Crystal record: Sc3Pd2Al2Ga2 (Pm)

Sc3Pd2Al2Ga2 was derived from Sc3Pd2In4 (P-6; itself a constructed crystal) by replacing In by Ga, then replacing 50% of the Ga by Al in an ordered pattern.

How was it computed?
The geometry is from r2SCAN (our DFT code, 500 eV cutoff) under symmetry constraints. Single-point runs followed with LDA (GPAW). Values from the hybrid HSE06 (our DFT code) and the machine-learned potential SevenNet-0 follow a separate relaxation.

Computing times, on virtual CPUs of a shared AMD EPYC server
Method | k-points | One run
r2SCAN (our DFT code) | 5×5×9 | 1.9 min on 1 CPU
r2SCAN (VASP) | 5×5×9 | not given
LDA (GPAW) | 5×5×9 | not given
MS-PBEl (VASP) | 5×5×9 | not given
TPSS (VASP) | 5×5×9 | not given
HSE06 (our DFT code) | 5×5×9 | 1.8 min on 6 CPUs
SevenNet-0 | n/a | under 1 s on 1 CPU
One run is the wall time to compute the 9-atom cell from scratch, at fixed geometry with those k-points, plus any analysis of its bands, orbitals and charges, which differs between methods.

HSE06 tends to make a metal's bands too wide and its moments too large, so a GGA is often nearer to measurement. The density of states is a broadened average over interpolated bands, and can be 20% or more from the value at the Fermi level itself.

Where are the atoms?
The crystal is monoclinic (Pm). Its primitive cell in extended XYZ format, in Å:
9
Lattice="6.7453 0.0312 0 -3.3458 5.8186 0 0 0 4.0227" pbc="T T T"
Sc 5.342 2.456 0
Sc 2.85 0.017 0
Sc 1.974 3.422 0
Pd -3.317 5.818 0
Pd 0.007 3.867 2.011
Ga 3.373 1.975 2.011
Ga 1.728 5.8 2.011
Al 0.788 1.428 2.011
Al -2.493 4.435 2.011

What does the calculation predict?
Formation energy (eV/atom): r2SCAN gives −0.849, HSE06 gives −0.910, SevenNet-0 gives −0.808
Volume per atom (Å³): r2SCAN gives 17.59, HSE06 gives 17.68, SevenNet-0 gives 17.99
Bulk modulus (GPa): SevenNet-0 gives 97
Density of states within 0.4 eV of E_F (states/eV per atom): r2SCAN gives 0.54, HSE06 gives 0.45, LDA gives 0.60

It has no band gap in r2SCAN. It has none in HSE06 either.

What is known of its stability?
At 0 K, SevenNet-0 finds no imaginary vibration in a supercell of 72 atoms.